Relaxed structures from a DFT study of the aqueous cleavage of the Sn-O bond of Sn(OH)3-OSn(OH)3 (a cluster model of SnO2) by HF; 2 further explicit waters

They can include metastable forms and fragments. Learned potentials proposed many of the starting structures.

The reactants' complex (1 F, 11 H, 9 O and 2 Sn atoms, singlet), relaxed in B3LYP-D4 in a continuum of water:
23
pbc="F F F"
O -2.229 -0.384 0.942
Sn -0.462 0.135 1.81
O -0.106 2.006 2.403
O 1.003 -1.172 1.36
O -0.006 0.972 -0.136
Sn 0.889 0.399 -1.915
O -0.287 -0.193 -3.402
O 0.536 -1.622 -1.168
O -1.044 -0.668 3.573
F -2.109 -1.911 -0.911
O 1.038 2.308 -2.552
O 2.801 -0.112 -1.706
H -2.859 -0.724 1.6
H -0.447 0.543 -4.016
H 1.045 -1.884 2.02
H -2.184 -1.258 -0.112
H -0.43 -1.84 -1.177
H -0.41 -0.467 4.28
H 0.797 -1.648 -0.193
H 1.592 2.841 -1.958
H 3.374 0.636 -1.946
H -0.158 1.933 -0.137
H -0.344 2.109 3.339

The products' complex (1 F, 11 H, 9 O and 2 Sn atoms, singlet), relaxed in B3LYP-D4 in a continuum of water:
23
pbc="F F F"
O -0.028 -0.033 -1.99
Sn 1.302 -1.284 -1.13
O 1.856 -0.7 0.707
O 2.95 -0.723 -2.168
O -0.448 -2.061 -0.045
Sn -1.218 1.436 1.597
O 0.732 1.692 1.435
O -1.549 1.47 -0.571
O 1.389 -3.174 -1.753
F -1.279 1.304 3.609
O -1.874 -0.451 1.39
O -2.389 3.038 1.564
H 0.399 0.504 -2.679
H 1.153 0.835 1.165
H 3.165 0.211 -2.017
H -1.071 -2.56 -0.599
H -0.93 0.876 -1.131
H 2.117 -3.28 -2.386
H -1.517 2.359 -0.964
H -2.012 -0.867 2.258
H -2.558 3.346 2.47
H -1.002 -1.412 0.51
H 2.812 -0.524 0.727

An intermediate (1 F, 11 H, 9 O and 2 Sn atoms, singlet), relaxed in B3LYP-D4 in a continuum of water:
23
pbc="F F F"
O -1.265 -1.697 -0.501
Sn -0.078 -1.648 1.135
O 0.198 -3.644 1.337
O -0.805 -1.417 2.976
O -0.433 0.473 0.991
Sn -0.091 1.958 -0.465
O 1.836 0.963 -0.732
O -0.876 0.446 -1.852
O 1.836 -1.137 0.726
F 0.829 3.035 0.954
O -1.914 2.782 -0.248
O 0.503 3.063 -2.033
H -1.289 -2.575 -0.914
H 1.93 0.094 -0.2
H -0.813 -2.268 3.445
H 2.061 0.763 -1.656
H -1.05 -0.465 -1.424
H 2.395 -1.905 0.524
H -0.313 0.297 -2.63
H -2.395 2.383 0.494
H -0.202 3.672 -2.307
H -0.593 0.868 1.864
H 0.53 -4.041 0.516

An intermediate (1 F, 11 H, 9 O and 2 Sn atoms, singlet), relaxed in B3LYP-D4 in a continuum of water:
23
pbc="F F F"
O 0.633 -3.136 -1.172
Sn 1.372 -1.351 -0.576
O 2.418 0.496 0.229
O 1.006 -1.681 1.391
O -0.066 -0.155 -1.206
Sn -1.119 1.211 -0.201
O -1.079 -0.106 1.601
O -2.851 -0.126 -0.789
O 3.082 -1.608 -1.571
F -1.461 2.294 -1.86
O 0.547 2.245 0.392
O -2.498 2.182 0.896
H 1.144 -3.496 -1.915
H -1.122 0.376 2.445
H 0.759 -2.608 1.548
H -0.288 -0.735 1.653
H -2.703 -0.636 -1.605
H 3.653 -0.829 -1.471
H -3.704 0.33 -0.899
H 2.895 0.352 1.064
H -2.774 2.992 0.439
H 0.406 2.736 1.218
H 1.748 1.25 0.392
